Relaxed structures from a DFT study of NbCl5 adsorbed on bare Ir(111)

They can include metastable forms and reference structures, such as a clean host or a free molecule. Learned potentials proposed many of the starting structures, and made any amorphous part.

A slab (Cl5Ir64Nb), relaxed in rev-vdW-DF2 with the first 32 atoms held:
70
Lattice="10.9141 0 0 -5.4571 9.4519 0 0 0 28.182" pbc="T T F"
Ir 0 1.575 5.033
Ir 2.729 1.575 5.033
Ir 5.457 1.575 5.033
Ir 8.186 1.575 5.033
Ir -1.364 3.938 5.033
Ir 1.364 3.938 5.033
Ir 4.092 3.938 5.033
Ir 6.821 3.938 5.033
Ir -2.729 6.302 5.033
Ir 0 6.302 5.033
Ir 2.729 6.302 5.033
Ir 5.457 6.302 5.033
Ir -4.092 8.664 5.033
Ir -1.364 8.664 5.033
Ir 1.364 8.664 5.033
Ir 4.092 8.664 5.033
Ir 1.364 0.788 7.26
Ir 4.092 0.788 7.26
Ir 6.821 0.788 7.26
Ir 9.55 0.788 7.26
Ir 0 3.15 7.26
Ir 2.729 3.15 7.26
Ir 5.457 3.15 7.26
Ir 8.186 3.15 7.26
Ir -1.364 5.514 7.26
Ir 1.364 5.514 7.26
Ir 4.092 5.514 7.26
Ir 6.821 5.514 7.26
Ir -2.729 7.877 7.26
Ir 0 7.877 7.26
Ir 2.729 7.877 7.26
Ir 5.457 7.877 7.26
Ir 2.74 0.007 9.447
Ir -1.355 2.361 9.432
Ir -2.722 4.728 9.441
Ir 2.73 4.725 9.447
Ir 5.459 4.716 9.437
Ir -4.085 7.087 9.438
Ir -1.349 7.09 9.447
Ir 4.089 7.087 9.44
Ir -5.449 9.448 9.443
Ir 5.467 0.004 9.509
Ir 4.101 2.342 9.501
Ir 1.389 2.354 9.469
Ir 6.819 2.351 9.453
Ir 0.008 4.745 9.467
Ir 1.356 7.103 9.5
Ir 2.72 9.448 9.45
Ir -0.019 1.58 11.626
Ir 8.231 1.597 11.609
Ir -1.368 3.923 11.623
Ir 1.367 3.94 11.635
Ir 4.096 3.974 11.628
Ir 6.835 3.962 11.616
Ir -2.758 6.295 11.621
Ir 2.764 6.282 11.63
Ir 5.458 6.298 11.63
Ir -4.109 8.64 11.615
Ir 4.125 8.661 11.619
Ir 2.696 1.575 11.7
Ir -0.016 6.273 11.697
Ir -1.413 8.636 11.671
Ir 5.481 1.617 11.765
Ir 1.42 8.658 11.758
Nb -0.501 9.177 13.941
Cl -0.382 6.598 14.049
Cl 2.778 1.104 14.053
Cl 5.786 2.04 14.139
Cl 1.919 8.745 14.138
Cl -1.102 8.824 16.177

A slab (Cl5Ir64Nb), relaxed in vdW-DF2 with the first 32 atoms held:
70
Lattice="11.2731 0 0 -5.6365 9.7628 0 0 0 29.1088" pbc="T T F"
Ir 0 1.627 5.198
Ir 2.818 1.627 5.198
Ir 5.637 1.627 5.198
Ir 8.455 1.627 5.198
Ir -1.409 4.068 5.198
Ir 1.409 4.068 5.198
Ir 4.227 4.068 5.198
Ir 7.045 4.068 5.198
Ir -2.818 6.509 5.198
Ir 0 6.509 5.198
Ir 2.818 6.509 5.198
Ir 5.637 6.509 5.198
Ir -4.227 8.949 5.198
Ir -1.409 8.949 5.198
Ir 1.409 8.949 5.198
Ir 4.227 8.949 5.198
Ir 1.409 0.814 7.499
Ir 4.227 0.814 7.499
Ir 7.045 0.814 7.499
Ir 9.864 0.814 7.499
Ir 0 3.254 7.499
Ir 2.818 3.254 7.499
Ir 5.637 3.254 7.499
Ir 8.455 3.254 7.499
Ir -1.409 5.695 7.499
Ir 1.409 5.695 7.499
Ir 4.227 5.695 7.499
Ir 7.045 5.695 7.499
Ir -2.818 8.136 7.499
Ir 0 8.136 7.499
Ir 2.818 8.136 7.499
Ir 5.637 8.136 7.499
Ir -1.403 2.441 9.73
Ir -2.813 4.891 9.743
Ir 2.817 4.88 9.748
Ir 5.634 4.871 9.738
Ir -4.219 7.323 9.739
Ir 4.219 7.322 9.742
Ir -5.627 9.759 9.745
Ir 2.834 0.003 9.758
Ir 1.434 2.429 9.776
Ir 4.227 2.413 9.815
Ir 7.031 2.424 9.765
Ir 0.005 4.907 9.774
Ir -1.397 7.335 9.759
Ir 1.388 7.335 9.814
Ir -0.003 9.761 9.829
Ir 2.798 9.754 9.761
Ir -0.03 1.634 11.998
Ir 8.502 1.652 11.986
Ir -1.418 4.045 11.994
Ir 1.411 4.071 12.006
Ir 4.23 4.111 12.004
Ir 7.063 4.095 11.991
Ir -2.863 6.506 11.997
Ir 2.859 6.484 12.005
Ir 5.634 6.505 12.008
Ir -4.249 8.915 11.991
Ir 4.263 8.948 11.993
Ir 2.773 1.632 12.083
Ir 5.676 1.692 12.121
Ir -0.02 6.47 12.082
Ir 1.493 8.942 12.118
Ir -1.461 8.922 12.169
Cl 2.758 1.169 14.523
Cl -0.426 6.7 14.522
Nb -0.654 9.392 14.48
Cl 5.849 1.987 14.664
Cl 1.819 8.974 14.666
Cl -1.517 8.894 16.628
